Relaxed point defects in CaNd2Pd2 (R-3)

Each is one defect in a periodic cell, named by the atoms that it adds and removes. Nearby atoms may have rearranged, and its site needn't be the most stable one. Unless it was free, the lattice is the bulk crystal's, which may come from another functional.

One interstitial H atom (Ca3HNd6Pd6), relaxed in r2SCAN with the lattice free:
16
Lattice="4.5023 2.5994 -11.137 -4.5022 2.5994 -11.137 0 0 16.7055" pbc="T T T"
Nd 1.305 3.333 -12.335
Ca -4.42 2.6 -11.106
Pd 1.981 3.042 -9.45
Ca -4.42 2.6 -7.702
Pd -1.602 3.165 -7.193
Nd 1.088 1.993 -6.766
Nd -2.192 2.726 -4.309
Pd 1.002 2.724 -3.882
H -4.42 2.6 -2.753
Pd -0.837 2.477 -1.624
Nd 2.357 2.475 -1.198
Nd -0.923 3.208 1.26
Pd 1.767 2.035 1.687
Ca -4.42 2.6 2.196
Pd -1.816 2.159 3.944
Nd -1.14 1.867 6.828
